Relaxed structures from a DFT study of a neutral S atom on P's site in clean InP(001)-2×4 with mixed dimers

They can include metastable forms and reference structures, such as a clean host or a free molecule. Learned potentials proposed many of the starting structures, and made any amorphous part.

A slab (H24In82P81S, net moment 1 μB), relaxed in r2SCAN+rVV10 with the first 56 atoms held:
188
Lattice="16.6476 0 0 0 16.6476 0 0 0 27.5" pbc="T T F"
H 0.994 0 6
H 3.168 0 6
H 7.33 0 6
H 9.317 0 6
H 11.492 0 6
H 15.654 0 6
H 3.168 4.162 6
H 5.155 4.162 6
H 7.33 4.162 6
H 11.492 4.162 6
H 13.479 4.162 6
H 15.654 4.162 6
H 0.994 8.324 6
H 3.168 8.324 6
H 7.33 8.324 6
H 9.317 8.324 6
H 11.492 8.324 6
H 15.654 8.324 6
H 3.168 12.486 6
H 5.155 12.486 6
H 7.33 12.486 6
H 11.492 12.486 6
H 13.479 12.486 6
H 15.654 12.486 6
P 2.081 0 6.929
P 6.243 0 6.929
P 10.405 0 6.929
P 14.567 0 6.929
P 2.081 4.162 6.929
P 6.243 4.162 6.929
P 10.405 4.162 6.929
P 14.567 4.162 6.929
P 2.081 8.324 6.929
P 6.243 8.324 6.929
P 10.405 8.324 6.929
P 14.567 8.324 6.929
P 2.081 12.486 6.929
P 6.243 12.486 6.929
P 10.405 12.486 6.929
P 14.567 12.486 6.929
In 2.081 2.081 8.4
In 6.243 2.081 8.4
In 10.405 2.081 8.4
In 14.567 2.081 8.4
In 2.081 6.243 8.4
In 6.243 6.243 8.4
In 10.405 6.243 8.4
In 14.567 6.243 8.4
In 2.081 10.405 8.4
In 6.243 10.405 8.4
In 10.405 10.405 8.4
In 14.567 10.405 8.4
In 2.081 14.567 8.4
In 6.243 14.567 8.4
In 10.405 14.567 8.4
In 14.567 14.567 8.4
P 4.175 2.045 9.875
P 12.514 2.047 9.878
P 0.02 2.104 9.87
P 8.344 2.111 9.87
P 0.02 6.217 9.867
P 8.344 6.215 9.868
P 4.177 6.281 9.876
P 12.512 6.28 9.879
P 0.021 10.43 9.869
P 4.175 10.369 9.875
P 8.344 10.437 9.869
P 12.513 10.369 9.877
P 0.021 14.536 9.868
P 8.344 14.536 9.869
P 4.177 14.6 9.877
P 12.511 14.602 9.879
In 4.186 4.163 11.308
In 12.554 4.163 11.315
In 0.048 8.323 11.319
In 8.371 8.325 11.311
In 4.185 12.483 11.315
In 12.552 12.484 11.315
In 0.044 16.642 11.316
In 8.371 16.646 11.312
In 4.232 -0.001 11.393
In 12.599 0.002 11.394
In 0.091 4.162 11.355
In 8.42 4.164 11.368
In 4.232 8.327 11.396
In 12.603 8.326 11.397
In 0.099 12.483 11.363
In 8.415 12.487 11.373
P 6.32 0.001 12.829
P 10.464 0.009 12.792
P 2.137 4.169 12.838
P 6.285 4.159 12.763
P 10.501 4.162 12.814
P 14.649 4.17 12.805
P 2.111 8.322 12.832
P 6.322 8.337 12.828
P 10.465 8.332 12.789
P 6.282 12.479 12.773
P 10.499 12.484 12.814
P 14.649 12.482 12.8
P 2.111 16.633 12.828
P 14.678 8.318 12.873
P 2.142 12.483 12.852
P 14.673 16.636 12.871
In 6.296 6.229 14.245
In 2.097 2.082 14.287
In 6.323 2.101 14.263
In 10.459 2.083 14.279
In 14.675 2.103 14.295
In 2.091 6.241 14.321
In 14.69 6.22 14.331
In 10.493 6.251 14.26
In 2.109 10.402 14.326
In 6.31 10.428 14.288
In 10.457 10.404 14.278
In 14.692 10.428 14.312
In 6.282 14.544 14.259
In 14.68 14.529 14.322
In 2.097 14.557 14.332
In 10.484 14.574 14.26
P 4.209 2.097 15.699
P 12.57 2.104 15.717
P 4.21 6.236 15.719
P 8.388 6.237 15.679
P 12.577 6.225 15.738
P 4.216 10.396 15.74
P 12.572 10.422 15.707
P 4.207 14.541 15.748
P 12.57 14.533 15.733
P 8.382 14.551 15.684
P 0.068 2.069 15.85
P 8.383 2.131 15.754
P 8.388 10.448 15.754
P 0.074 6.262 15.908
P 0.071 10.41 15.877
P 0.06 14.537 15.893
In 4.168 0.02 17.14
In 12.592 0.003 17.13
In 8.379 8.31 17.149
In 12.605 8.342 17.148
In 8.38 16.632 17.131
In 4.308 4.164 17.165
In 8.392 4.233 17.234
In 12.53 4.154 17.228
In 4.18 8.299 17.2
In 4.241 12.454 17.232
In 8.386 12.538 17.241
In 12.531 12.458 17.226
In 0.015 4.141 17.337
In 0.098 8.363 17.434
In 0.071 12.46 17.424
In 0.059 16.638 17.366
P 10.487 16.57 18.544
P 6.296 8.244 18.587
P 10.494 8.249 18.553
P 6.271 16.593 18.57
S 2.243 4.104 18.707
P 10.443 4.219 18.733
P 6.32 4.255 18.747
P 6.333 12.546 18.732
P 10.443 12.524 18.728
P 14.58 0.04 18.834
P 2.182 0.056 18.829
P 14.584 4.119 18.883
P 2.223 8.297 18.873
P 14.578 8.388 18.853
P 2.213 12.413 18.891
P 14.563 12.412 18.88
In 3.215 14.576 19.819
In 13.549 14.562 19.824
In 6.664 2.046 19.949
In 13.535 6.272 19.857
In 10.385 2.006 20.031
In 13.364 2.059 19.978
In 3.426 10.333 19.996
In 10.273 10.324 20.038
In 13.306 10.378 20.037
In 3.458 2.043 20.064
In 6.435 10.344 20.054
In 10.699 6.293 20.34
In 6.029 14.611 20.326
In 10.742 14.596 20.302
In 2.913 6.222 20.408
In 5.899 6.306 20.367
In 8.303 7.445 21.335
In 8.402 15.759 21.342
P 8.46 1.656 21.689
P 8.368 9.987 21.702

A slab (H24In82P81S, net moment 1 μB), relaxed in r2SCAN+rVV10 with the first 56 atoms held:
188
Lattice="16.6476 0 0 0 16.6476 0 0 0 27.5" pbc="T T F"
H 0.994 0 6
H 3.168 0 6
H 7.33 0 6
H 9.317 0 6
H 11.492 0 6
H 15.654 0 6
H 3.168 4.162 6
H 5.155 4.162 6
H 7.33 4.162 6
H 11.492 4.162 6
H 13.479 4.162 6
H 15.654 4.162 6
H 0.994 8.324 6
H 3.168 8.324 6
H 7.33 8.324 6
H 9.317 8.324 6
H 11.492 8.324 6
H 15.654 8.324 6
H 3.168 12.486 6
H 5.155 12.486 6
H 7.33 12.486 6
H 11.492 12.486 6
H 13.479 12.486 6
H 15.654 12.486 6
P 2.081 0 6.929
P 6.243 0 6.929
P 10.405 0 6.929
P 14.567 0 6.929
P 2.081 4.162 6.929
P 6.243 4.162 6.929
P 10.405 4.162 6.929
P 14.567 4.162 6.929
P 2.081 8.324 6.929
P 6.243 8.324 6.929
P 10.405 8.324 6.929
P 14.567 8.324 6.929
P 2.081 12.486 6.929
P 6.243 12.486 6.929
P 10.405 12.486 6.929
P 14.567 12.486 6.929
In 2.081 2.081 8.4
In 6.243 2.081 8.4
In 10.405 2.081 8.4
In 14.567 2.081 8.4
In 2.081 6.243 8.4
In 6.243 6.243 8.4
In 10.405 6.243 8.4
In 14.567 6.243 8.4
In 2.081 10.405 8.4
In 6.243 10.405 8.4
In 10.405 10.405 8.4
In 14.567 10.405 8.4
In 2.081 14.567 8.4
In 6.243 14.567 8.4
In 10.405 14.567 8.4
In 14.567 14.567 8.4
P 4.175 2.042 9.875
P 12.514 2.044 9.877
P 0.02 2.104 9.87
P 8.344 2.11 9.87
P 0.02 6.217 9.867
P 8.344 6.213 9.869
P 4.177 6.279 9.877
P 12.512 6.277 9.879
P 0.02 10.432 9.871
P 4.175 10.371 9.875
P 8.344 10.435 9.87
P 12.513 10.371 9.876
P 0.02 14.539 9.866
P 8.344 14.537 9.868
P 4.177 14.603 9.877
P 12.512 14.604 9.879
In 4.188 4.158 11.309
In 12.554 4.158 11.314
In 0.043 8.322 11.316
In 8.37 8.323 11.312
In 4.184 12.486 11.314
In 12.554 12.486 11.314
In 0.046 16.642 11.32
In 8.371 16.645 11.313
In 4.232 0 11.398
In 12.605 0.002 11.399
In 0.092 4.162 11.356
In 8.42 4.163 11.369
In 4.233 8.327 11.392
In 12.597 8.326 11.392
In 0.095 12.489 11.362
In 8.417 12.488 11.371
P 6.322 -0.001 12.829
P 10.467 0.004 12.789
P 2.138 4.162 12.839
P 6.285 4.156 12.766
P 10.502 4.156 12.814
P 14.65 4.163 12.805
P 2.11 8.321 12.826
P 6.32 8.333 12.829
P 10.464 8.325 12.791
P 2.139 12.497 12.848
P 6.283 12.486 12.769
P 10.501 12.481 12.812
P 14.647 12.497 12.803
P 2.11 16.633 12.833
P 14.671 8.323 12.87
P 14.679 16.641 12.878
In 6.294 6.224 14.248
In 2.092 2.078 14.298
In 6.326 2.097 14.267
In 10.463 2.076 14.278
In 14.694 2.104 14.312
In 2.101 6.238 14.31
In 10.488 6.243 14.261
In 14.669 6.219 14.317
In 2.091 10.41 14.302
In 6.315 10.432 14.272
In 10.454 10.401 14.274
In 14.677 10.437 14.302
In 6.285 14.545 14.269
In 14.689 14.54 14.339
In 2.103 14.562 14.347
In 10.489 14.57 14.26
P 4.209 2.077 15.698
P 12.577 2.1 15.712
P 4.207 6.225 15.729
P 8.386 6.21 15.682
P 12.57 6.212 15.747
P 4.205 10.438 15.709
P 12.564 10.428 15.71
P 8.391 14.546 15.681
P 12.571 14.545 15.74
P 8.391 2.109 15.751
P 8.383 10.442 15.752
P 4.212 14.566 15.757
P 0.079 2.068 15.882
P 0.066 6.258 15.875
P 0.059 10.428 15.862
P 0.069 14.556 15.912
In 12.612 0.015 17.149
In 4.179 8.348 17.127
In 8.376 8.295 17.124
In 12.59 8.341 17.137
In 4.194 0.034 17.198
In 4.329 4.123 17.164
In 12.536 4.131 17.238
In 8.383 4.193 17.24
In 4.237 12.482 17.23
In 8.386 12.537 17.236
In 12.525 12.47 17.229
In 8.38 16.621 17.151
In 0.005 4.166 17.339
In 0.045 8.356 17.369
In 0.065 12.471 17.426
In 0.1 16.64 17.431
P 10.478 8.254 18.547
P 6.274 8.233 18.554
P 6.302 16.571 18.582
P 10.499 16.579 18.552
P 6.326 4.134 18.743
S 2.245 4.174 18.721
P 10.44 4.192 18.737
P 6.331 12.521 18.731
P 10.437 12.539 18.732
P 2.184 8.399 18.823
P 14.572 8.395 18.844
P 2.226 0.132 18.873
P 14.586 0.052 18.853
P 14.588 4.092 18.892
P 2.209 12.443 18.889
P 14.557 12.429 18.883
In 3.281 6.314 19.826
In 13.57 6.255 19.807
In 3.207 14.622 19.818
In 13.533 14.583 19.839
In 10.246 1.993 20.048
In 6.468 10.318 20.031
In 10.294 10.337 20.031
In 3.445 10.405 20.018
In 13.311 10.398 20.021
In 13.321 2.038 20.064
In 6.319 1.955 20.167
In 6.136 6.22 20.272
In 10.761 6.275 20.29
In 6.018 14.593 20.322
In 10.714 14.616 20.325
In 3.196 2.083 20.561
In 8.437 7.45 21.362
In 8.356 15.775 21.366
P 8.373 1.653 21.723
P 8.381 9.979 21.699

A slab (H24In82P81S, net moment 1 μB), relaxed in r2SCAN+rVV10 with the first 56 atoms held:
188
Lattice="16.6476 0 0 0 16.6476 0 0 0 27.5" pbc="T T F"
H 0.994 0 6
H 3.168 0 6
H 7.33 0 6
H 9.317 0 6
H 11.492 0 6
H 15.654 0 6
H 3.168 4.162 6
H 5.155 4.162 6
H 7.33 4.162 6
H 11.492 4.162 6
H 13.479 4.162 6
H 15.654 4.162 6
H 0.994 8.324 6
H 3.168 8.324 6
H 7.33 8.324 6
H 9.317 8.324 6
H 11.492 8.324 6
H 15.654 8.324 6
H 3.168 12.486 6
H 5.155 12.486 6
H 7.33 12.486 6
H 11.492 12.486 6
H 13.479 12.486 6
H 15.654 12.486 6
P 2.081 0 6.929
P 6.243 0 6.929
P 10.405 0 6.929
P 14.567 0 6.929
P 2.081 4.162 6.929
P 6.243 4.162 6.929
P 10.405 4.162 6.929
P 14.567 4.162 6.929
P 2.081 8.324 6.929
P 6.243 8.324 6.929
P 10.405 8.324 6.929
P 14.567 8.324 6.929
P 2.081 12.486 6.929
P 6.243 12.486 6.929
P 10.405 12.486 6.929
P 14.567 12.486 6.929
In 2.081 2.081 8.4
In 6.243 2.081 8.4
In 10.405 2.081 8.4
In 14.567 2.081 8.4
In 2.081 6.243 8.4
In 6.243 6.243 8.4
In 10.405 6.243 8.4
In 14.567 6.243 8.4
In 2.081 10.405 8.4
In 6.243 10.405 8.4
In 10.405 10.405 8.4
In 14.567 10.405 8.4
In 2.081 14.567 8.4
In 6.243 14.567 8.4
In 10.405 14.567 8.4
In 14.567 14.567 8.4
P 4.177 2.045 9.877
P 12.512 2.046 9.878
P 0.021 2.104 9.871
P 8.344 2.107 9.869
P 0.02 6.216 9.867
P 8.344 6.214 9.866
P 4.179 6.279 9.879
P 12.51 6.279 9.88
P 0.021 10.429 9.871
P 4.177 10.368 9.876
P 8.344 10.438 9.869
P 12.512 10.369 9.877
P 0.02 14.539 9.865
P 8.344 14.538 9.867
P 4.177 14.604 9.875
P 12.512 14.604 9.876
In 4.178 4.161 11.313
In 12.56 4.161 11.314
In 0.046 8.32 11.32
In 8.368 8.324 11.301
In 4.179 12.487 11.312
In 12.56 12.487 11.313
In 0.045 16.641 11.321
In 8.369 16.644 11.317
In 4.227 0 11.399
In 12.608 0 11.398
In 0.095 4.163 11.359
In 8.419 4.162 11.358
In 4.227 8.326 11.398
In 12.61 8.326 11.396
In 0.095 12.488 11.36
In 8.418 12.491 11.373
P 6.318 0.001 12.829
P 10.467 0.002 12.784
P 6.294 4.147 12.768
P 10.492 4.148 12.814
P 2.138 4.164 12.848
P 14.649 4.164 12.804
P 2.111 8.317 12.835
P 6.33 8.341 12.835
P 10.457 8.343 12.788
P 2.137 12.493 12.846
P 6.281 12.488 12.761
P 10.505 12.489 12.806
P 14.649 12.492 12.802
P 2.108 16.636 12.833
P 14.676 8.317 12.878
P 14.677 16.636 12.876
In 6.212 6.223 14.208
In 10.567 6.251 14.208
In 2.083 2.076 14.309
In 6.303 2.091 14.28
In 10.475 2.064 14.281
In 14.696 2.101 14.308
In 2.095 6.237 14.332
In 14.686 6.211 14.33
In 2.086 10.41 14.308
In 6.303 10.447 14.277
In 10.475 10.421 14.278
In 14.694 10.436 14.307
In 6.285 14.544 14.265
In 14.684 14.535 14.339
In 2.096 14.561 14.341
In 10.494 14.572 14.265
S 8.391 6.216 15.637
P 4.2 2.094 15.709
P 8.389 2.121 15.731
P 12.579 2.094 15.708
P 4.202 10.434 15.71
P 12.578 10.435 15.709
P 8.39 10.451 15.728
P 4.21 14.542 15.747
P 8.39 14.543 15.674
P 12.571 14.545 15.745
P 4.21 6.212 15.759
P 12.571 6.215 15.757
P 0.066 2.089 15.879
P 0.067 6.226 15.901
P 0.066 10.418 15.876
P 0.066 14.548 15.905
In 4.185 8.354 17.144
In 12.609 8.355 17.143
In 8.387 16.624 17.141
In 4.19 0.015 17.159
In 12.603 0.017 17.159
In 4.229 4.116 17.244
In 12.539 4.119 17.239
In 8.388 8.364 17.164
In 4.24 12.467 17.247
In 8.392 12.539 17.249
In 12.529 12.47 17.243
In 8.39 4.136 17.285
In 0.064 0.004 17.393
In 0.072 4.146 17.429
In 0.064 8.333 17.382
In 0.072 12.471 17.434
P 6.295 8.237 18.542
P 10.491 8.239 18.532
P 6.296 16.59 18.561
P 10.488 16.59 18.551
P 6.328 4.206 18.726
P 10.448 4.207 18.73
P 6.338 12.52 18.734
P 10.441 12.521 18.739
P 2.204 0.066 18.843
P 2.206 8.388 18.835
P 14.578 8.388 18.845
P 14.579 0.065 18.853
P 2.213 4.092 18.893
P 14.565 4.096 18.879
P 2.216 12.421 18.896
P 14.563 12.425 18.884
In 3.226 6.256 19.802
In 13.55 6.253 19.804
In 3.226 14.586 19.821
In 13.55 14.583 19.823
In 6.448 2.007 20.086
In 10.329 2.002 20.081
In 13.372 2.06 20.131
In 6.457 10.32 20.065
In 10.324 10.316 20.062
In 3.42 10.381 20.107
In 13.355 10.388 20.087
In 3.401 2.053 20.152
In 6.035 6.279 20.318
In 10.741 6.284 20.314
In 6.04 14.608 20.309
In 10.734 14.614 20.307
In 8.387 7.445 21.346
In 8.386 15.783 21.352
P 8.391 1.669 21.715
P 8.393 9.973 21.702

A slab (H24In82P81S, net moment 1 μB), relaxed in r2SCAN+rVV10 with the first 56 atoms held:
188
Lattice="16.6476 0 0 0 16.6476 0 0 0 27.5" pbc="T T F"
H 0.994 0 6
H 3.168 0 6
H 7.33 0 6
H 9.317 0 6
H 11.492 0 6
H 15.654 0 6
H 3.168 4.162 6
H 5.155 4.162 6
H 7.33 4.162 6
H 11.492 4.162 6
H 13.479 4.162 6
H 15.654 4.162 6
H 0.994 8.324 6
H 3.168 8.324 6
H 7.33 8.324 6
H 9.317 8.324 6
H 11.492 8.324 6
H 15.654 8.324 6
H 3.168 12.486 6
H 5.155 12.486 6
H 7.33 12.486 6
H 11.492 12.486 6
H 13.479 12.486 6
H 15.654 12.486 6
P 2.081 0 6.929
P 6.243 0 6.929
P 10.405 0 6.929
P 14.567 0 6.929
P 2.081 4.162 6.929
P 6.243 4.162 6.929
P 10.405 4.162 6.929
P 14.567 4.162 6.929
P 2.081 8.324 6.929
P 6.243 8.324 6.929
P 10.405 8.324 6.929
P 14.567 8.324 6.929
P 2.081 12.486 6.929
P 6.243 12.486 6.929
P 10.405 12.486 6.929
P 14.567 12.486 6.929
In 2.081 2.081 8.4
In 6.243 2.081 8.4
In 10.405 2.081 8.4
In 14.567 2.081 8.4
In 2.081 6.243 8.4
In 6.243 6.243 8.4
In 10.405 6.243 8.4
In 14.567 6.243 8.4
In 2.081 10.405 8.4
In 6.243 10.405 8.4
In 10.405 10.405 8.4
In 14.567 10.405 8.4
In 2.081 14.567 8.4
In 6.243 14.567 8.4
In 10.405 14.567 8.4
In 14.567 14.567 8.4
P 4.177 2.045 9.877
P 12.512 2.046 9.879
P 0.02 2.105 9.871
P 8.344 2.107 9.869
P 0.02 6.217 9.866
P 8.344 6.214 9.865
P 4.179 6.282 9.879
P 12.511 6.282 9.88
P 0.021 10.429 9.87
P 4.176 10.368 9.877
P 8.344 10.438 9.869
P 12.512 10.369 9.879
P 0.02 14.538 9.864
P 8.344 14.537 9.866
P 4.176 14.601 9.875
P 12.512 14.601 9.876
In 4.177 4.163 11.309
In 12.56 4.163 11.313
In 0.044 8.321 11.32
In 8.371 8.324 11.301
In 4.177 12.485 11.316
In 12.562 12.486 11.318
In 0.043 16.64 11.319
In 8.371 16.642 11.315
In 0.093 4.164 11.358
In 8.42 4.163 11.356
In 4.226 8.327 11.401
In 12.611 8.328 11.4
In 0.092 12.488 11.361
In 8.421 12.49 11.372
In 4.227 16.645 11.395
In 12.609 16.646 11.396
P 6.293 4.149 12.763
P 2.138 4.167 12.846
P 10.492 4.152 12.813
P 14.648 4.168 12.804
P 2.108 8.32 12.836
P 6.333 8.343 12.834
P 10.456 8.343 12.791
P 2.133 12.489 12.847
P 6.283 12.485 12.759
P 10.505 12.488 12.807
P 14.652 12.491 12.808
P 2.108 16.633 12.829
P 6.318 16.646 12.825
P 10.469 16.645 12.783
P 14.678 8.32 12.882
P 14.677 16.632 12.876
In 6.216 6.224 14.205
In 10.574 6.253 14.213
In 2.088 2.075 14.298
In 6.303 2.09 14.269
In 10.481 2.063 14.27
In 14.693 2.102 14.299
In 2.087 6.241 14.33
In 14.683 6.215 14.335
In 2.074 10.41 14.318
In 6.309 10.447 14.281
In 10.481 10.421 14.285
In 14.697 10.436 14.322
In 6.288 14.541 14.262
In 14.68 14.533 14.347
In 2.088 14.558 14.339
In 10.502 14.57 14.27
S 8.389 6.219 15.641
P 4.203 2.095 15.704
P 8.391 2.123 15.716
P 12.58 2.093 15.704
P 4.208 6.226 15.749
P 4.201 10.437 15.703
P 12.579 10.435 15.713
P 8.393 10.453 15.732
P 4.207 14.533 15.736
P 8.391 14.54 15.673
P 12.573 6.242 15.763
P 12.572 14.515 15.754
P 0.07 2.09 15.866
P 0.065 6.228 15.907
P 0.065 10.418 15.895
P 0.066 14.55 15.913
In 4.192 0.003 17.137
In 4.181 8.363 17.143
In 8.39 16.622 17.122
In 12.605 16.645 17.133
In 4.236 4.134 17.219
In 12.541 4.137 17.212
In 8.41 8.377 17.186
In 12.617 8.382 17.183
In 4.237 12.463 17.245
In 8.398 4.146 17.258
In 12.538 12.438 17.285
In 8.416 12.538 17.262
In 0.064 0.015 17.383
In 0.074 4.138 17.418
In 0.037 8.329 17.41
In 0.043 12.477 17.459
P 6.294 8.246 18.537
P 6.297 16.577 18.543
P 10.491 16.582 18.533
P 10.497 8.251 18.552
P 6.335 4.228 18.702
P 10.452 4.226 18.708
P 6.34 12.522 18.728
P 2.211 0.054 18.84
P 14.579 0.06 18.845
P 2.207 8.386 18.834
P 10.445 12.493 18.758
P 2.224 4.108 18.884
P 14.566 4.098 18.867
P 14.569 8.424 18.869
P 2.215 12.422 18.894
P 14.556 12.387 18.907
In 3.257 6.271 19.816
In 13.577 6.276 19.792
In 3.246 14.572 19.831
In 13.579 14.554 19.812
In 6.482 2.012 20.022
In 10.311 2.012 20.018
In 3.471 2.057 19.995
In 13.318 2.06 19.995
In 6.538 10.326 20.048
In 3.461 10.383 20.073
In 10.497 10.305 20.16
In 6.076 6.293 20.324
In 10.773 6.29 20.312
In 6.064 14.604 20.316
In 10.765 14.596 20.282
In 13.557 10.38 20.493
In 8.429 15.771 21.331
In 8.435 7.466 21.352
P 8.397 1.666 21.679
P 8.426 9.982 21.704

A slab (H24In82P81S, net moment 1 μB), relaxed in r2SCAN+rVV10 with the first 56 atoms held:
188
Lattice="16.6476 0 0 0 16.6476 0 0 0 27.5" pbc="T T F"
H 0.994 0 6
H 3.168 0 6
H 7.33 0 6
H 9.317 0 6
H 11.492 0 6
H 15.654 0 6
H 3.168 4.162 6
H 5.155 4.162 6
H 7.33 4.162 6
H 11.492 4.162 6
H 13.479 4.162 6
H 15.654 4.162 6
H 0.994 8.324 6
H 3.168 8.324 6
H 7.33 8.324 6
H 9.317 8.324 6
H 11.492 8.324 6
H 15.654 8.324 6
H 3.168 12.486 6
H 5.155 12.486 6
H 7.33 12.486 6
H 11.492 12.486 6
H 13.479 12.486 6
H 15.654 12.486 6
P 2.081 0 6.929
P 6.243 0 6.929
P 10.405 0 6.929
P 14.567 0 6.929
P 2.081 4.162 6.929
P 6.243 4.162 6.929
P 10.405 4.162 6.929
P 14.567 4.162 6.929
P 2.081 8.324 6.929
P 6.243 8.324 6.929
P 10.405 8.324 6.929
P 14.567 8.324 6.929
P 2.081 12.486 6.929
P 6.243 12.486 6.929
P 10.405 12.486 6.929
P 14.567 12.486 6.929
In 2.081 2.081 8.4
In 6.243 2.081 8.4
In 10.405 2.081 8.4
In 14.567 2.081 8.4
In 2.081 6.243 8.4
In 6.243 6.243 8.4
In 10.405 6.243 8.4
In 14.567 6.243 8.4
In 2.081 10.405 8.4
In 6.243 10.405 8.4
In 10.405 10.405 8.4
In 14.567 10.405 8.4
In 2.081 14.567 8.4
In 6.243 14.567 8.4
In 10.405 14.567 8.4
In 14.567 14.567 8.4
P 4.174 2.04 9.876
P 12.514 2.045 9.876
P 0.023 2.107 9.874
P 8.342 2.11 9.87
P 0.023 6.214 9.869
P 8.342 6.212 9.869
P 4.176 6.277 9.875
P 12.512 6.276 9.878
P 0.023 10.427 9.873
P 4.174 10.372 9.875
P 8.343 10.434 9.871
P 12.514 10.369 9.876
P 0.02 14.541 9.865
P 8.344 14.538 9.865
P 4.176 14.606 9.876
P 12.512 14.605 9.876
In 4.181 4.158 11.302
In 12.559 4.158 11.314
In 0.039 8.318 11.32
In 8.375 8.322 11.311
In 4.181 12.489 11.314
In 12.555 12.487 11.31
In 0.043 16.643 11.323
In 8.369 16.644 11.315
In 4.228 0 11.404
In 12.605 0.001 11.398
In 0.096 4.163 11.366
In 8.424 4.162 11.369
In 4.231 8.326 11.383
In 12.604 8.324 11.393
In 0.089 12.49 11.359
In 8.422 12.491 11.369
P 6.319 0.001 12.831
P 10.466 0.004 12.784
P 6.274 4.142 12.765
P 10.504 4.154 12.811
P 14.652 4.161 12.807
P 2.119 8.323 12.834
P 6.311 8.341 12.83
P 10.467 8.328 12.788
P 2.134 12.499 12.842
P 6.285 12.491 12.758
P 10.504 12.486 12.807
P 14.645 12.496 12.8
P 2.106 16.637 12.837
P 2.151 4.155 12.858
P 14.674 8.315 12.877
P 14.676 16.64 12.877
In 6.365 6.218 14.202
In 2.072 2.066 14.329
In 6.33 2.09 14.286
In 10.463 2.073 14.277
In 14.692 2.102 14.318
In 2.035 6.239 14.296
In 10.496 6.244 14.254
In 14.686 6.21 14.33
In 2.072 10.421 14.303
In 6.33 10.448 14.269
In 10.465 10.408 14.27
In 14.674 10.437 14.301
In 6.283 14.544 14.268
In 14.684 14.539 14.338
In 2.093 14.562 14.348
In 10.489 14.573 14.259
P 4.209 2.097 15.695
P 12.572 2.098 15.707
S 4.219 6.196 15.72
P 8.394 6.211 15.691
P 12.574 6.212 15.741
P 4.205 10.427 15.678
P 12.566 10.43 15.711
P 8.393 10.454 15.742
P 12.568 14.549 15.738
P 4.207 14.553 15.747
P 8.39 14.551 15.675
P 8.396 2.112 15.752
P 0.059 2.081 15.894
P 0.072 6.223 15.917
P 0.052 10.424 15.865
P 0.061 14.553 15.911
In 8.396 8.311 17.115
In 12.6 8.338 17.136
In 4.202 8.385 17.147
In 4.185 0.029 17.187
In 12.605 0.018 17.151
In 12.535 4.13 17.234
In 4.233 12.469 17.225
In 8.387 12.547 17.234
In 12.52 12.476 17.23
In 8.371 16.622 17.155
In 4.238 4.009 17.34
In 8.384 4.188 17.251
In 0.087 4.135 17.45
In 0.051 8.35 17.372
In 0.055 12.47 17.428
In 0.087 16.644 17.425
P 6.294 8.216 18.528
P 10.489 8.25 18.539
P 10.491 16.585 18.549
P 6.29 16.589 18.572
P 6.346 4.186 18.744
P 10.444 4.199 18.731
P 6.326 12.527 18.716
P 10.433 12.544 18.732
P 2.214 8.375 18.794
P 14.576 8.381 18.846
P 2.217 0.111 18.858
P 14.575 0.058 18.854
P 2.219 4.078 18.904
P 14.564 4.088 18.88
P 2.205 12.423 18.878
P 14.549 12.432 18.884
In 3.217 6.241 19.805
In 13.551 6.241 19.817
In 3.194 14.61 19.804
In 13.519 14.59 19.842
In 10.228 2.002 20.047
In 6.459 10.32 20.006
In 10.292 10.333 20.02
In 3.447 10.395 20.016
In 13.308 10.389 20.009
In 13.298 2.049 20.063
In 6.252 1.987 20.16
In 6.023 6.259 20.306
In 10.738 6.278 20.303
In 6 14.605 20.305
In 10.696 14.627 20.328
In 3.194 2.049 20.536
In 8.378 7.424 21.329
In 8.329 15.794 21.353
P 8.332 1.67 21.699
P 8.368 9.959 21.665
